Relaxed point defects in YKTe4Cd2 (P-3m1)

Each is one defect in a periodic cell, named by the atoms that it adds and removes. Nearby atoms may have rearranged, and its site needn't be the most stable one. Unless it was free, the lattice is the bulk crystal's, which may come from another functional.

One K vacancy (Cd32K15Te64Y16, charge -1), relaxed in r2SCAN+rVV10:
127
Lattice="0 0 15.7797 18.1041 0 0 9.0521 15.6786 0" pbc="T T T"
Y 2.261 3.912 0
Y 6.789 3.917 0.003
Y 11.319 3.916 0.004
Y 4.528 7.838 0
Y 9.054 7.84 0.005
Y 13.58 7.838 0
Y 6.794 11.764 0
Y 11.313 11.764 0.001
Y 9.054 15.677 0
Y 13.572 15.677 0
Y 18.106 15.677 -0.001
Y 22.639 15.676 -0.001
Te 4.531 2.615 1.643
Te 9.054 2.611 1.649
Te 13.578 2.614 1.642
Te 18.105 2.614 1.647
Te 6.79 6.533 1.649
Te 11.319 6.533 1.649
Te 15.843 6.532 1.64
Te 20.369 6.534 1.641
Te 9.053 10.448 1.642
Te 13.581 10.452 1.641
Te 18.105 10.452 1.635
Te 22.632 10.451 1.642
Te 11.318 14.371 1.647
Te 15.844 14.371 1.642
Te 20.369 14.372 1.642
Te 24.893 14.372 1.647
Cd 15.837 6.523 4.446
Cd 20.369 6.521 4.447
Cd 22.641 10.448 4.447
Cd 13.571 10.453 4.447
Cd 18.106 10.45 4.438
Cd 15.84 14.377 4.448
Cd 20.378 14.375 4.447
Cd 4.469 2.577 4.455
Cd 9.055 2.597 4.459
Cd 13.639 2.577 4.455
Cd 18.104 2.581 4.463
Cd 6.781 6.534 4.458
Cd 11.326 6.536 4.459
Cd 9.054 10.517 4.455
Cd 11.295 14.382 4.464
Cd 24.919 14.383 4.464
Te 6.778 1.311 5.55
Te 11.332 1.309 5.549
Te 4.524 5.213 5.549
Te 9.054 5.225 5.545
Te 18.103 5.223 5.531
Te 15.842 9.145 5.536
Te 20.369 9.144 5.536
Te 6.802 9.152 5.549
Te 13.581 13.067 5.534
Te 18.108 13.066 5.537
Te 22.635 13.063 5.533
Te 2.241 1.292 5.562
Te 15.866 1.292 5.565
Te 13.582 5.212 5.55
Te 11.308 9.155 5.55
Te 9.055 13.091 5.562
K 4.448 0.001 7.89
K 2.224 3.851 7.887
K 6.782 3.915 7.897
K 11.323 3.911 7.897
K 15.88 3.85 7.89
K 4.528 7.837 7.889
K 9.056 7.845 7.897
K 13.58 7.837 7.889
K 18.104 7.828 7.881
K 6.833 11.823 7.889
K 11.279 11.826 7.888
K 15.838 11.762 7.883
K 20.378 11.76 7.883
K 18.106 15.677 7.89
K 22.711 15.674 7.89
Te 4.524 2.611 10.247
Te 9.051 2.609 10.243
Te 13.58 2.607 10.245
Te 18.105 2.585 10.215
Te 6.79 6.53 10.244
Te 11.319 6.529 10.243
Te 15.852 6.52 10.229
Te 20.357 6.521 10.229
Te 9.057 10.45 10.245
Te 18.106 10.449 10.235
Te 13.577 10.463 10.228
Te 22.637 10.462 10.23
Te 11.294 14.383 10.215
Te 15.828 14.366 10.229
Te 20.381 14.365 10.23
Te 24.919 14.38 10.217
Cd 2.24 1.292 11.316
Cd 6.782 1.3 11.332
Cd 11.321 1.299 11.332
Cd 15.867 1.29 11.314
Cd 4.518 5.226 11.332
Cd 9.054 5.225 11.34
Cd 13.589 5.221 11.332
Cd 18.105 5.158 11.324
Cd 15.833 9.139 11.32
Cd 20.381 9.139 11.321
Cd 6.791 9.154 11.332
Cd 11.323 9.151 11.333
Cd 9.056 13.091 11.316
Cd 13.521 13.098 11.324
Cd 18.104 13.077 11.32
Cd 22.69 13.098 11.325
Te 2.265 1.306 14.132
Te 6.79 1.303 14.138
Te 11.316 1.304 14.137
Te 15.842 1.303 14.131
Te 4.528 5.224 14.138
Te 9.053 5.224 14.143
Te 13.578 5.224 14.137
Te 18.105 5.227 14.138
Te 6.791 9.142 14.138
Te 11.316 9.142 14.138
Te 15.84 9.142 14.129
Te 20.37 9.142 14.13
Te 9.054 13.061 14.132
Te 13.582 13.061 14.137
Te 18.105 13.064 14.13
Te 22.628 13.06 14.137
Y 15.846 3.911 15.778
Y 18.105 7.835 15.774
Y 15.84 11.759 15.774
Y 20.371 11.758 15.775

Cd in place of one Y atom (Cd33K16Te64Y15, charge -1), relaxed in r2SCAN+rVV10:
128
Lattice="0 0 15.7797 18.1041 0 0 9.0521 15.6786 0" pbc="T T T"
Y 9.048 0.001 0
Y 13.575 7.841 -0.001
Y 18.098 7.832 0.001
Y 22.627 7.842 -0.001
Y 11.295 11.794 0.001
Y 15.829 11.767 0.001
Y 20.369 11.764 0.003
Y 24.908 11.791 0.004
Y 22.664 15.676 0.002
Te 4.525 2.621 1.645
Te 9.048 2.619 1.644
Te 13.574 2.615 1.647
Te 18.102 2.584 1.612
Te 6.79 6.535 1.643
Te 11.31 6.531 1.642
Te 15.835 6.528 1.636
Te 20.365 6.531 1.637
Te 9.052 10.45 1.648
Te 13.571 10.457 1.638
Te 18.098 10.456 1.64
Te 22.632 10.457 1.639
Te 11.284 14.395 1.618
Te 15.832 14.38 1.638
Te 20.366 14.377 1.64
Te 24.924 14.393 1.617
Cd 4.505 2.604 4.444
Cd 9.049 2.612 4.447
Cd 13.593 2.604 4.446
Cd 18.102 2.612 4.386
Cd 6.785 6.536 4.446
Cd 11.314 6.535 4.445
Cd 15.846 6.527 4.435
Cd 20.357 6.529 4.437
Cd 9.05 10.472 4.448
Cd 13.575 10.462 4.437
Cd 18.1 10.453 4.441
Cd 22.628 10.462 4.44
Cd 11.313 14.372 4.391
Cd 15.829 14.369 4.438
Cd 20.372 14.369 4.44
Cd 24.893 14.372 4.39
Te 2.248 1.302 5.545
Te 6.782 1.308 5.545
Te 11.315 1.309 5.547
Te 15.852 1.302 5.544
Te 4.521 5.228 5.544
Te 13.578 5.228 5.545
Te 18.102 5.221 5.544
Te 15.837 9.146 5.541
Te 20.365 9.148 5.541
Te 6.787 9.153 5.548
Te 11.314 9.152 5.547
Te 9.051 13.082 5.548
Te 18.101 13.07 5.542
Te 22.635 13.073 5.549
Te 9.05 5.231 5.554
Te 13.57 13.071 5.55
K 4.507 0 7.888
K 9.049 0.001 7.89
K 13.593 0.001 7.89
K 18.1 0.001 7.888
K 6.782 3.918 7.895
K 11.318 3.919 7.897
K 15.845 3.908 7.885
K 20.356 3.907 7.886
K 9.051 7.848 7.898
K 13.575 7.841 7.889
K 18.1 7.833 7.879
K 22.627 7.841 7.889
K 11.305 11.773 7.89
K 15.833 11.762 7.882
K 20.371 11.764 7.882
K 24.899 11.775 7.891
Te 4.516 2.609 10.226
Te 9.05 2.61 10.238
Te 13.581 2.609 10.228
Te 18.099 2.6 10.229
Te 6.785 6.535 10.237
Te 11.314 6.534 10.238
Te 15.835 6.53 10.228
Te 20.361 6.529 10.229
Te 9.049 10.461 10.232
Te 13.571 10.454 10.232
Te 18.101 10.452 10.224
Te 22.63 10.455 10.234
Te 11.299 14.378 10.231
Te 15.833 14.373 10.232
Te 20.368 14.373 10.235
Te 24.904 14.378 10.235
Cd 6.778 1.312 11.34
Cd 11.322 1.312 11.342
Cd 4.521 5.22 11.337
Cd 9.05 5.228 11.337
Cd 13.576 5.218 11.34
Cd 18.099 5.209 11.33
Cd 15.837 9.146 11.331
Cd 20.366 9.146 11.332
Cd 6.794 9.154 11.342
Cd 11.305 9.154 11.343
Cd 13.557 13.077 11.332
Cd 18.101 13.07 11.332
Cd 22.646 13.078 11.335
Cd 2.259 1.309 11.384
Cd 15.838 1.309 11.388
Cd 9.05 13.068 11.394
Te 6.782 1.304 14.14
Te 11.316 1.3 14.141
Te 4.518 5.228 14.137
Te 9.052 5.226 14.139
Te 13.578 5.225 14.14
Te 18.096 5.232 14.129
Te 15.838 9.15 14.134
Te 20.36 9.147 14.135
Te 6.785 9.153 14.142
Te 11.313 9.153 14.142
Te 13.578 13.065 14.132
Te 18.1 13.064 14.134
Te 22.623 13.059 14.134
Te 2.229 1.291 14.159
Te 15.865 1.287 14.162
Te 9.047 13.1 14.167
Y 4.485 0.004 15.778
Cd 18.105 0.007 15.778
Y 6.779 3.918 15.775
Y 11.321 3.913 15.777
Y 15.854 3.888 15.777
Y 20.346 3.894 15.774
Y 9.051 7.85 15.777
